Relaxed structures from a DFT study of interstitial F in amorphous In-Ga-Zn oxide (In:Ga:Zn = 10:1:1)

They can include metastable forms and reference structures, such as a clean host or a free molecule. Learned potentials proposed many of the starting structures, and made any amorphous part.

A periodic cell (FGa6In60O105Zn6, charge -1), relaxed in r2SCAN:
178
Lattice="13.3499 0 0 0 13.3499 0 0 0 13.3499" pbc="T T T"
O 7.318 3.704 0.123
O 3.579 3.529 0.153
O 11.655 11.139 0.337
In 10.353 12.866 0.269
O 9.554 5.885 0.427
Zn 0.571 0.51 0.612
In 7.552 1.568 0.625
O 0.332 4.108 0.702
O 6.202 9.788 0.726
In 4.003 1.491 0.94
O 0.776 9.165 0.949
In 12.146 2.694 1.023
In 2.191 5.058 0.984
O 3.98 12.609 1.077
O 1.404 12.204 1.205
In 12.728 7.53 1.31
O 5.64 5.463 1.456
Zn 13.321 10.942 1.472
In 10.346 9.622 1.601
O 8.637 10.602 1.645
O 4.029 7.926 1.668
In 5.698 11.671 1.726
O 7.188 13.179 1.825
O 5.425 2.425 2.237
Ga 9.637 6.248 2.205
O 13.201 1.352 2.304
O 1.142 6.718 2.255
O 10.208 13.174 2.288
In 6.907 4.192 2.393
O 9.112 7.993 2.43
In 2.234 8.644 2.378
O 10.944 3.434 2.512
In 7.279 9.04 2.474
O 7.976 2.352 2.635
O 2.856 1.528 2.721
O 11.462 6.315 2.665
O 11.932 9.039 2.777
O 3.163 4.942 2.881
In 2.821 12.497 3.004
In 4.732 6.485 3.06
In 8.628 12.069 3.143
O 12.839 11.799 3.221
O 8.585 5.223 3.329
O 2.969 10.356 3.408
In 11.854 0.243 3.514
In 6.415 1.025 3.549
O 6.721 10.789 3.455
O 6.447 7.511 3.606
O 4.924 12.781 3.576
In 4.047 3.168 3.694
O 0.675 3.925 3.711
In 12.119 4.606 3.839
In 9.573 2.713 3.894
In 1.218 1.934 3.975
O 5.606 4.649 4.146
In 1.685 5.822 4.168
O 3.122 7.62 4.194
Zn 12.021 7.576 4.17
F 0.611 9.006 4.434
O 9.89 10.893 4.428
In 11.934 10.473 4.456
O 10.368 0.983 4.807
In 7.946 6.734 4.849
O 7.674 13.102 4.769
Ga 3.351 9.309 4.939
O 2.144 13.263 4.88
O 13.03 6.169 5.03
O 5.372 1.997 5.101
O 13.028 1.131 5.174
In 5.927 11.764 5.199
O 10.991 3.692 5.349
O 2.77 2.611 5.355
O 8.204 3.006 5.478
O 7.951 8.673 5.644
O 9.876 6.375 5.749
O 11.73 8.708 5.737
O 4.835 10.022 5.795
In 6.298 3.695 5.929
Zn 3.859 0.971 5.982
O 2.162 5.428 6.128
In 9.061 0.452 6.325
In 9.066 10.373 6.274
O 12.81 11.24 6.254
In 0.698 12.915 6.329
O 2.346 9.731 6.432
O 7.249 5.539 6.488
In 9.376 4.358 6.569
In 0.337 9.29 6.634
O 4.647 12.688 6.582
In 11.862 2.147 6.682
Ga 10.649 7.629 6.833
In 6.326 8.932 6.909
In 0.274 5.689 7.041
O 7.098 10.953 6.962
In 2.872 3.744 7.111
O 4.698 7.626 7.106
O 9.985 12.025 7.237
In 3.594 11.099 7.445
O 9.927 2.115 7.506
O 13.158 3.66 7.466
O 4.92 4.217 7.488
O 7.56 0.462 7.684
O 0.999 7.578 7.713
O 9.919 9.058 7.729
O 12.724 0.459 7.778
O 3.72 1.852 7.966
In 5.77 6.079 8.019
O 11.848 6.736 7.954
O 1.906 12.312 8.063
In 2.971 7.853 8.432
In 11.616 11.559 8.426
O 9.414 4.941 8.491
O 13.041 9.863 8.587
O 7.171 8.176 8.73
In 6.708 12.237 8.675
O 7.152 3.081 8.803
O 2.084 4.708 8.792
In 8.563 1.531 9.211
O 2.951 9.832 9.187
O 4.697 11.911 9.18
In 3.136 0.223 9.277
In 5.152 2.871 9.257
In 0.46 3.557 9.494
Ga 13.213 0.678 9.577
In 10.812 5.845 9.625
O 4.324 6.78 9.631
In 13.052 7.926 9.606
In 8.972 9.219 9.564
Ga 8.156 4.42 9.752
O 6.721 5.524 9.808
O 1.533 1.51 9.882
In 1.139 10.918 9.862
O 7.789 10.945 9.975
O 12.885 12.295 10.044
O 10.114 0.387 10.108
O 12.334 2.194 10.128
O 12.658 5.268 10.212
O 10.558 10.653 10.153
O 7.117 0.317 10.329
O 1.614 7.356 10.322
O 10.987 7.829 10.448
O 4.375 1.253 10.634
In 6.403 7.45 10.589
Zn 9.208 12.178 10.636
In 2.874 5.606 10.675
O 9.021 3.045 10.774
O 4.346 3.971 10.922
In 4.162 10.619 10.887
O 9.253 5.627 11.089
O 2.534 12.042 11.051
O 0.166 9.517 11.234
O 5.654 9.242 11.348
O 1.439 4.048 11.37
Ga 5.751 0.266 11.519
In 10.819 1.809 11.481
O 8.277 8.571 11.502
In 2.807 2.499 11.653
In 11.609 10.065 11.853
O 5.556 11.872 12.066
In 13.02 4.896 12.24
In 9.744 7.315 12.244
In 7.245 10.495 12.176
In 1.524 8.183 12.336
O 5.778 6.635 12.373
O 3.154 9.489 12.459
O 9.014 11.671 12.484
O 11.265 3.646 12.631
In 9.185 4.139 12.657
O 2.78 6.358 12.752
O 13.193 6.87 12.773
In 5.334 4.665 12.894
O 2.271 1.024 13.024
O 5.736 1.332 13.002
Zn 2.639 12.295 12.988
O 12.105 0.876 13.126
O 9.421 1.409 13.122
In 4.758 8.29 13.161
O 11.037 8.536 13.306

A periodic cell (FGa6In60O105Zn6, charge -1), relaxed in HSE06:
178
Lattice="13.3499 0 0 0 13.3499 0 0 0 13.3499" pbc="T T T"
O 3.591 3.522 0.148
O 7.326 3.705 0.117
O 11.648 11.129 0.311
In 10.341 12.857 0.272
O 9.549 5.897 0.41
Zn 0.575 0.518 0.624
In 7.559 1.578 0.64
O 0.332 4.09 0.699
O 6.214 9.819 0.728
In 4.014 1.492 0.95
In 12.134 2.691 1.029
In 2.187 5.03 0.983
O 0.783 9.149 0.957
O 3.988 12.605 1.095
O 1.399 12.202 1.21
In 12.739 7.525 1.322
O 5.65 5.453 1.451
Zn 13.314 10.938 1.481
O 4.02 7.912 1.637
In 10.354 9.623 1.58
O 8.666 10.619 1.695
In 5.713 11.695 1.75
O 7.195 13.196 1.851
O 5.433 2.422 2.248
Ga 9.636 6.271 2.187
O 13.199 1.359 2.301
O 1.142 6.712 2.269
O 10.217 13.157 2.281
In 6.913 4.199 2.397
O 9.11 8.013 2.388
In 2.244 8.624 2.372
O 10.953 3.41 2.537
In 7.294 9.068 2.469
O 2.866 1.563 2.72
O 7.976 2.374 2.651
O 11.461 6.314 2.662
O 11.921 9.045 2.777
O 3.165 4.941 2.87
In 4.74 6.492 3.032
In 2.826 12.481 3.002
O 12.776 11.787 3.222
In 8.643 12.089 3.169
O 8.565 5.277 3.312
O 2.966 10.34 3.392
In 11.852 0.257 3.502
O 6.715 10.797 3.455
In 6.419 1.028 3.559
O 6.451 7.531 3.569
O 4.925 12.789 3.583
In 4.049 3.169 3.687
O 0.678 3.912 3.731
In 12.128 4.597 3.83
In 9.573 2.704 3.916
In 1.224 1.916 3.979
O 5.594 4.665 4.125
In 1.692 5.804 4.161
O 3.141 7.618 4.181
Zn 12.054 7.586 4.166
F 0.61 8.965 4.441
In 11.898 10.479 4.477
O 9.869 10.906 4.479
O 10.323 0.953 4.771
In 7.922 6.761 4.84
O 7.667 13.102 4.784
O 2.052 13.253 4.805
Ga 3.355 9.31 4.927
O 13.032 6.155 5.02
O 12.99 1.155 5.149
O 5.409 2.037 5.098
In 5.926 11.763 5.197
O 10.994 3.706 5.349
O 2.795 2.597 5.368
O 8.218 3.115 5.471
O 7.918 8.676 5.665
O 11.74 8.711 5.745
O 9.851 6.417 5.765
O 4.832 10.024 5.796
In 6.306 3.751 5.903
Zn 3.939 1.027 6.034
O 2.149 5.405 6.119
In 9.111 0.399 6.348
In 9.031 10.361 6.293
O 12.815 11.234 6.264
In 0.679 12.926 6.312
O 2.341 9.766 6.4
In 9.395 4.429 6.543
O 7.21 5.598 6.48
O 4.622 12.683 6.544
In 0.357 9.287 6.622
In 11.876 2.185 6.688
Ga 10.66 7.648 6.848
In 6.302 8.941 6.925
In 0.272 5.697 7.022
O 7.081 10.956 6.975
In 2.892 3.749 7.109
O 4.683 7.644 7.148
O 10.009 11.977 7.257
In 3.58 11.111 7.428
O 9.948 2.052 7.49
O 13.116 3.714 7.497
O 4.934 4.212 7.482
O 7.605 0.43 7.694
O 12.827 0.577 7.739
O 1.018 7.572 7.697
O 9.91 9.063 7.749
O 3.746 1.854 7.987
In 5.741 6.079 8.021
O 11.854 6.74 7.959
O 1.916 12.322 8.05
In 11.599 11.43 8.435
O 9.447 4.902 8.484
In 2.964 7.848 8.466
O 13.053 9.822 8.58
In 6.702 12.248 8.688
O 7.145 3.073 8.847
O 2.105 4.649 8.805
O 7.142 8.231 8.751
In 8.567 1.531 9.212
O 2.942 9.832 9.175
O 4.687 11.905 9.155
In 3.131 0.223 9.279
In 5.152 2.867 9.273
Ga 13.22 0.673 9.547
In 0.454 3.541 9.5
In 10.828 5.827 9.622
O 4.306 6.754 9.638
In 13.059 7.91 9.601
In 8.925 9.238 9.563
Ga 8.165 4.422 9.74
O 6.759 5.565 9.768
O 1.54 1.49 9.897
In 1.142 10.912 9.851
O 12.88 12.274 9.945
O 7.793 10.971 9.981
O 10.089 0.403 10.147
O 12.35 2.167 10.156
O 12.646 5.223 10.232
O 10.556 10.613 10.188
O 7.077 0.341 10.307
O 1.601 7.326 10.315
O 11.039 7.788 10.463
O 4.357 1.253 10.645
In 6.392 7.453 10.59
In 2.868 5.575 10.678
Zn 9.228 12.172 10.663
O 9.034 3.056 10.774
O 4.359 3.966 10.93
In 4.155 10.614 10.871
O 9.265 5.628 11.074
O 2.526 12.018 11.051
O 0.182 9.51 11.224
O 5.661 9.253 11.345
O 1.436 4.024 11.37
Ga 5.741 0.274 11.521
In 10.818 1.814 11.496
O 8.282 8.564 11.489
In 2.807 2.491 11.659
In 11.635 10.02 11.859
O 5.536 11.872 12.028
In 13.026 4.887 12.249
In 9.749 7.313 12.223
In 7.227 10.515 12.163
In 1.525 8.149 12.331
O 5.741 6.642 12.361
O 3.159 9.437 12.416
O 8.973 11.682 12.507
In 9.182 4.154 12.643
O 11.255 3.645 12.65
O 2.732 6.311 12.742
O 13.192 6.855 12.796
In 5.331 4.671 12.901
O 2.288 1.026 13.036
O 5.749 1.303 13.026
Zn 2.641 12.312 12.995
O 12.091 0.879 13.14
O 9.409 1.387 13.126
In 4.78 8.32 13.16
O 11.031 8.529 13.298
